Relaxed structures: P63/mmc Sr(0001) on R-3 Zn2SiO4(12-3-1)

8 cells of Sr(0001) on 1 of Zn2SiO4(12-3-1), with [11-20] along [1-10-1]; the film is strained by +2.5% and −2.3% in the plane and −0.1% along its normal. The learned potential PET-MAD placed the film on the substrate, for up to three pairs of terminations. DFT then relaxed up to 6 Å on each side of the interface, with the rest of the substrate held and the rest of the film rigid, and the same atoms of each slab alone.

The interface (120 O, 30 Si, 32 Sr and 60 Zn atoms), relaxed in r2SCAN+rVV10:
242
Lattice="8.6096 0 0 0.6978 14.738 0 0 0 46.08" pbc="T T F"
O 2.318 1.821 7.094
O 8.661 11.703 7.24
O 5.362 5.875 7.272
O 5.984 11.334 7.327
Zn 1.699 0.217 7.577
Zn 4.956 4.077 7.559
Zn 5.819 9.607 7.569
O 5.978 2.651 8.072
O 0.575 3.594 8.139
Si 7.329 11.87 8.098
O 3.714 13.456 8.13
Si 1.982 2.853 8.304
Zn 1.179 10.652 8.253
O 3.21 3.927 8.404
O 1.234 8.832 8.418
O 6.193 8.142 8.49
O 7.04 13.418 8.547
Si 5.81 6.529 8.647
Zn 5.353 14.205 8.586
Zn 8.803 5.248 8.746
O 1.387 13.931 8.795
O 7.107 5.812 9.333
O 1.545 6.412 9.425
Si 2.686 13.111 9.377
O 7.536 10.989 9.524
Si 5.905 2.159 9.583
O 2.337 11.543 9.586
Zn 8.333 14.374 9.639
O 4.769 0.976 9.733
O 1.854 1.972 9.731
Zn 3.112 5.307 9.73
O 4.646 6.472 9.791
Si 1.341 7.99 9.768
O 7.321 1.465 10.012
Zn 7.091 9.146 10.039
O 8.559 8.138 10.647
O 5.602 3.362 10.69
O 2.568 8.534 10.724
O 3.314 13.795 10.714
Zn 3.125 0.973 10.769
Zn 0.271 2.197 10.835
Zn 6.905 4.761 10.994
Zn 4.319 7.805 11.129
Zn 2.422 10.401 11.203
O 5.615 9.268 11.306
Zn 8.03 11.657 11.308
O 8.624 13.494 11.357
O 8.709 4.061 11.451
O 2.739 4.499 11.454
Zn 4.262 3.505 12.132
O 0.776 10.611 12.224
O 3.904 11.126 12.208
Si 1.364 4.668 12.307
O 6.593 6.13 12.325
Zn 8.136 7.305 12.346
O 0.324 0.999 12.477
O 3.682 1.689 12.476
Si 5.323 10.367 12.483
O 6.497 11.494 12.5
Zn 3.538 13.008 12.476
O 1.096 6.221 12.708
Si 9.188 14.179 12.723
O 4.148 6.926 12.835
O 1.824 13.317 13.327
Si 5.394 6.064 13.438
O 4.877 14.022 13.454
O 1.593 3.816 13.686
O 4.951 4.506 13.684
Zn 2.435 7.235 13.685
O 8.085 8.749 13.661
Si 0.649 9.876 13.678
Zn 6.459 12.935 13.804
O 7.998 14.112 13.846
Si 3.905 0.837 13.856
O 5.185 9.643 13.938
Zn 1.02 1.995 14.011
O 2.076 9.121 13.952
O 2.526 0.986 14.713
O 5.172 1.456 14.691
O 5.956 6.732 14.812
Zn 6.537 8.586 14.838
O 8.985 10.987 14.851
Zn 3.558 9.816 14.987
Zn 1.681 12.431 15.051
Zn 6.928 0.709 15.199
Zn 5.052 3.324 15.263
O 8.234 2.154 15.4
Zn 2.073 4.554 15.412
O 2.654 6.408 15.439
O 6.083 12.154 15.537
O 3.438 11.684 15.56
Zn 7.589 11.145 16.239
O 3.425 3.498 16.313
O 6.533 4.019 16.299
Zn 2.15 0.206 16.446
Si 4.704 12.303 16.395
O 1.309 13.766 16.404
Si 7.96 3.265 16.572
O 0.525 4.391 16.59
Zn 6.175 5.905 16.566
O 3.659 8.634 16.566
O 7.017 9.324 16.565
Si 3.216 7.076 16.813
O 4.431 13.857 16.797
O 7.483 14.561 16.924
O 4.462 6.215 17.416
O 7.514 6.919 17.543
Si 8.729 13.7 17.527
Zn 5.072 0.132 17.774
O 2.112 1.646 17.75
Si 3.287 2.773 17.767
O 4.928 11.451 17.775
O 8.286 12.142 17.774
Zn 0.487 5.832 17.894
O 2.026 7.01 17.936
Si 7.24 8.472 17.945
O 4.713 2.018 18.041
O 7.822 2.54 18.027
Zn 4.356 9.63 18.101
O 5.862 8.621 18.802
O 8.507 9.091 18.78
Zn 0.564 1.484 18.927
O 3.013 3.884 18.94
O 0.681 14.367 18.901
Zn 6.195 2.713 19.076
Zn 4.319 5.329 19.14
Zn 1.654 8.344 19.289
Zn 8.387 10.96 19.353
O 2.96 9.789 19.489
Zn 5.408 12.189 19.502
O 5.989 14.043 19.528
O 6.075 4.581 19.649
O 8.72 5.052 19.627
Zn 1.617 4.043 20.328
O 6.76 11.133 20.402
O 1.259 11.655 20.388
Si 7.341 5.201 20.484
O 3.947 6.663 20.493
Zn 5.486 7.841 20.535
O 6.296 1.531 20.655
O 1.044 2.221 20.654
Si 2.686 10.9 20.662
O 3.86 12.027 20.679
Zn 0.9 13.54 20.655
O 7.068 6.754 20.886
Si 6.551 14.711 20.902
O 1.511 7.458 21.013
O 7.797 13.85 21.505
Si 2.757 6.597 21.616
O 2.24 14.554 21.632
O 5.459 9.277 21.815
Si 6.648 10.383 21.84
O 7.578 4.368 21.876
O 2.325 5.032 21.871
Zn 8.415 7.723 21.914
Si 1.256 1.373 22.026
Zn 3.83 13.494 21.951
O 5.367 14.667 22.043
O 8.063 9.623 22.135
O 2.53 10.168 22.104
Zn 6.938 2.573 22.174
O 8.455 1.526 22.83
O 2.492 2.009 22.887
Zn 3.878 9.082 22.924
O 3.324 7.237 23.001
O 6.385 11.513 22.994
Zn 0.935 10.271 23.231
Zn 7.696 12.934 23.202
Zn 4.221 1.243 23.446
O 5.475 2.781 23.48
Zn 2.354 3.877 23.472
O 0.841 12.194 23.647
Zn 7.965 5.117 23.657
O 8.721 6.895 23.652
O 3.434 12.768 23.716
Zn 4.944 11.732 24.261
Zn 8.11 0.743 24.509
O 0.706 3.972 24.531
O 4.399 9.916 24.56
Si 2.049 12.821 24.561
O 7.31 14.218 24.611
Si 5.307 3.844 24.717
O 3.78 4.548 24.662
O 6.353 5.084 24.704
Zn 3.397 6.504 24.784
O 1.084 9.09 24.784
Si 0.534 7.567 25.087
O 1.669 14.329 25.077
O 4.116 0.332 25.159
Si 6.065 14.178 25.683
O 1.736 6.677 25.804
O 8.028 2.02 25.939
Si 0.566 3.187 25.944
O 4.599 7.593 25.88
O 5.633 12.593 25.887
Si 4.5 9.211 26.004
O 2.168 11.994 25.97
O 5.297 3.062 26.133
O 7.898 7.539 26.133
Zn 7.272 10.999 26.189
O 1.964 2.433 26.359
Zn 6.217 6.311 26.433
Zn 1.194 10.276 26.427
Zn 2.531 0.395 26.474
O 3.202 9.587 26.938
O 5.747 9.854 26.855
O 6.709 14.676 27.095
O 0.257 4.141 27.249
Sr 3.485 4.082 27.206
Sr 8.982 13.485 27.158
Zn 6.552 2.069 27.32
Zn 0.837 6.101 27.699
Sr 4.003 11.803 27.653
Sr 7.422 8.63 28.238
Sr 3.341 7.765 28.429
Sr 0.935 2.026 28.728
Sr 6.993 4.625 28.92
Sr 4.796 0.429 29.087
Sr 1.363 6.193 31.449
Sr 2.188 13.783 31.863
Sr 8.52 10.064 32.026
Sr 4.165 10.16 31.976
Sr 3.588 2.847 32.102
Sr 5.776 6.52 32.206
Sr 7.816 2.574 32.338
Sr 6.492 13.608 32.401
Sr 1.594 1.47 35.596
Sr 5.899 1.47 35.596
Sr 3.921 5.155 35.596
Sr 8.226 5.155 35.596
Sr 1.943 8.839 35.596
Sr 6.247 8.839 35.596
Sr 4.27 12.524 35.596
Sr 8.574 12.524 35.596
Sr 3.696 2.663 39.036
Sr 8.001 2.663 39.036
Sr 1.718 6.347 39.036
Sr 6.023 6.347 39.036
Sr 4.045 10.031 39.036
Sr 8.35 10.031 39.036
Sr 2.067 13.716 39.036
Sr 6.372 13.716 39.036

The slab of R-3 Zn2SiO4(12-3-1) alone (120 O, 30 Si and 60 Zn atoms), relaxed in r2SCAN+rVV10:
210
Lattice="8.6096 0 0 0.6978 14.738 0 0 0 33.6" pbc="T T F"
O 2.318 1.821 6.723
O 5.362 5.875 6.901
O 8.661 11.703 6.869
O 5.984 11.334 6.956
Zn 1.699 0.217 7.206
Zn 4.956 4.077 7.188
Zn 5.819 9.607 7.198
O 5.978 2.651 7.7
Si 7.329 11.87 7.727
O 0.575 3.594 7.768
O 3.714 13.456 7.759
Si 1.982 2.853 7.933
Zn 1.179 10.652 7.882
O 3.21 3.927 8.033
O 1.234 8.832 8.047
O 6.193 8.142 8.119
O 7.04 13.418 8.176
Zn 5.353 14.205 8.215
Si 5.81 6.529 8.276
Zn 8.803 5.248 8.375
O 1.387 13.931 8.424
O 7.107 5.812 8.962
Si 2.686 13.111 9.006
O 1.545 6.412 9.054
Si 5.905 2.159 9.212
O 7.536 10.989 9.153
O 2.337 11.543 9.215
Zn 8.333 14.374 9.268
O 4.769 0.976 9.362
O 1.854 1.972 9.36
Zn 3.112 5.307 9.359
O 4.646 6.472 9.42
Si 1.341 7.99 9.397
O 7.321 1.465 9.64
Zn 7.091 9.146 9.668
O 5.602 3.362 10.319
O 8.559 8.138 10.276
O 3.314 13.795 10.343
Zn 3.125 0.973 10.398
O 2.568 8.534 10.353
Zn 0.271 2.197 10.464
Zn 6.905 4.761 10.623
Zn 4.319 7.805 10.758
Zn 2.422 10.401 10.832
O 5.615 9.268 10.935
Zn 8.03 11.657 10.937
O 8.624 13.494 10.986
O 8.709 4.061 11.08
O 2.739 4.499 11.083
Zn 4.262 3.505 11.761
O 3.904 11.126 11.837
Si 1.364 4.668 11.936
O 0.776 10.611 11.853
O 6.593 6.13 11.954
Zn 8.136 7.305 11.975
O 0.324 0.999 12.106
O 3.682 1.689 12.104
Si 5.323 10.367 12.112
O 6.497 11.494 12.129
Zn 3.538 13.008 12.105
O 1.096 6.221 12.337
Si 9.188 14.179 12.352
O 4.148 6.926 12.463
O 1.824 13.317 12.956
Si 5.394 6.064 13.067
O 4.877 14.022 13.083
O 1.593 3.816 13.315
O 4.951 4.506 13.313
Zn 2.435 7.235 13.314
O 8.085 8.749 13.29
Si 0.649 9.876 13.307
Zn 6.459 12.935 13.433
Si 3.905 0.837 13.485
O 7.998 14.112 13.475
Zn 1.02 1.995 13.64
O 2.076 9.121 13.581
O 5.185 9.643 13.566
O 2.526 0.986 14.342
O 5.172 1.456 14.32
O 5.956 6.732 14.441
Zn 6.537 8.586 14.467
O 8.985 10.987 14.48
Zn 3.558 9.816 14.616
Zn 1.681 12.431 14.68
Zn 6.928 0.709 14.828
Zn 5.052 3.324 14.892
O 8.234 2.154 15.028
Zn 2.073 4.554 15.041
O 2.654 6.408 15.068
O 3.438 11.684 15.189
O 6.083 12.154 15.166
O 3.425 3.498 15.942
O 6.533 4.019 15.928
Zn 7.589 11.145 15.868
Si 4.704 12.303 16.024
O 1.309 13.766 16.033
Zn 2.15 0.206 16.075
Si 7.96 3.265 16.201
O 0.525 4.391 16.219
Zn 6.175 5.905 16.195
O 3.659 8.634 16.195
O 7.017 9.324 16.194
Si 3.216 7.076 16.442
O 4.431 13.857 16.426
O 7.483 14.561 16.553
O 4.462 6.215 17.045
O 7.514 6.919 17.172
Si 8.729 13.7 17.156
Zn 5.072 0.132 17.403
O 2.112 1.646 17.379
Si 3.287 2.773 17.396
O 4.928 11.451 17.404
O 8.286 12.142 17.402
Zn 0.487 5.832 17.523
O 2.026 7.01 17.564
Si 7.24 8.472 17.574
O 4.713 2.018 17.67
O 7.822 2.54 17.656
Zn 4.356 9.63 17.73
O 5.862 8.621 18.431
O 8.507 9.091 18.409
O 0.681 14.367 18.53
Zn 0.564 1.484 18.556
O 3.013 3.884 18.569
Zn 6.195 2.713 18.705
Zn 4.319 5.329 18.769
Zn 1.654 8.344 18.918
Zn 8.387 10.96 18.982
O 2.96 9.789 19.118
Zn 5.408 12.189 19.131
O 5.989 14.043 19.157
O 6.075 4.581 19.278
O 8.72 5.052 19.255
Zn 1.617 4.043 19.957
O 6.76 11.133 20.031
O 1.259 11.655 20.017
Si 7.341 5.201 20.113
O 3.947 6.663 20.122
Zn 5.486 7.841 20.164
O 6.296 1.531 20.284
O 1.044 2.221 20.283
Si 2.686 10.9 20.291
O 3.86 12.027 20.308
Zn 0.9 13.54 20.284
O 7.068 6.754 20.515
Si 6.551 14.711 20.531
O 1.511 7.458 20.642
O 7.797 13.85 21.134
Si 2.757 6.597 21.245
O 2.24 14.554 21.261
O 7.583 4.341 21.483
O 2.284 5.046 21.51
Zn 8.411 7.766 21.471
O 5.437 9.276 21.47
Si 6.615 10.397 21.475
Zn 3.81 13.474 21.615
O 5.355 14.646 21.647
Si 1.272 1.37 21.662
O 8.038 9.643 21.749
O 2.555 10.166 21.745
Zn 6.99 2.53 21.833
O 8.51 1.541 22.52
O 2.538 1.973 22.519
O 3.319 7.282 22.612
Zn 3.902 9.119 22.664
O 6.328 11.496 22.658
Zn 0.905 10.376 22.756
Zn 7.617 12.963 22.835
Zn 4.344 1.276 22.977
Zn 2.365 3.833 23.139
Zn 8.121 5.066 23.191
O 0.766 12.242 23.242
O 5.646 2.679 23.275
O 8.617 6.985 23.25
O 3.388 12.642 23.314
Zn 4.853 11.637 23.932
O 3.924 4.569 23.961
Zn 8.129 0.726 24.24
O 0.777 4.068 24.237
O 6.473 5.067 24.224
Si 1.998 12.784 24.19
O 7.288 14.305 24.168
Zn 3.605 6.398 24.331
Si 5.343 3.88 24.382
O 0.993 9.23 24.375
O 4.407 9.794 24.445
O 1.783 14.358 24.536
O 4.134 0.225 24.638
Si 0.643 7.663 24.588
Zn 2.432 0.778 25.218
O 1.94 6.839 25.168
Si 6.13 14.246 25.32
Zn 6.591 6.586 25.355
O 4.901 7.365 25.407
O 2.12 11.934 25.537
O 5.743 12.635 25.48
O 8.039 2.106 25.563
Si 0.655 3.185 25.662
Zn 2.151 10.117 25.709
O 2.067 2.443 25.811
O 8.228 7.317 25.84
O 5.281 3.389 25.896
Si 4.615 8.909 25.869
Zn 6.294 1.962 26.409
Zn 0.923 5.822 26.393
Zn 6.122 11.172 26.41
O 5.967 9.44 26.632
O 5.893 0.164 26.691
O 3.282 9.074 26.727
O 0.322 4.211 26.875

The strained slab of P63/mmc Sr(0001) alone (32 Sr atoms), relaxed in r2SCAN+rVV10:
32
Lattice="8.6096 0 0 0.6978 14.738 0 0 0 24" pbc="T T F"
Sr 1.695 1.544 6.805
Sr 6 1.544 6.805
Sr 4.022 5.229 6.805
Sr 8.327 5.229 6.805
Sr 2.044 8.913 6.805
Sr 6.349 8.913 6.805
Sr 4.371 12.598 6.805
Sr 8.676 12.598 6.805
Sr 3.801 2.738 10.245
Sr 8.106 2.738 10.245
Sr 1.823 6.423 10.245
Sr 6.128 6.423 10.245
Sr 4.15 10.107 10.245
Sr 8.455 10.107 10.245
Sr 2.172 13.792 10.245
Sr 6.477 13.792 10.245
Sr 1.751 1.569 13.755
Sr 6.056 1.569 13.755
Sr 4.078 5.254 13.755
Sr 8.382 5.254 13.755
Sr 2.1 8.938 13.755
Sr 6.404 8.938 13.755
Sr 4.426 12.623 13.755
Sr 8.731 12.623 13.755
Sr 3.853 2.762 17.195
Sr 8.158 2.762 17.195
Sr 1.875 6.446 17.195
Sr 6.18 6.446 17.195
Sr 4.202 10.13 17.195
Sr 8.507 10.13 17.195
Sr 2.224 13.815 17.195
Sr 6.529 13.815 17.195
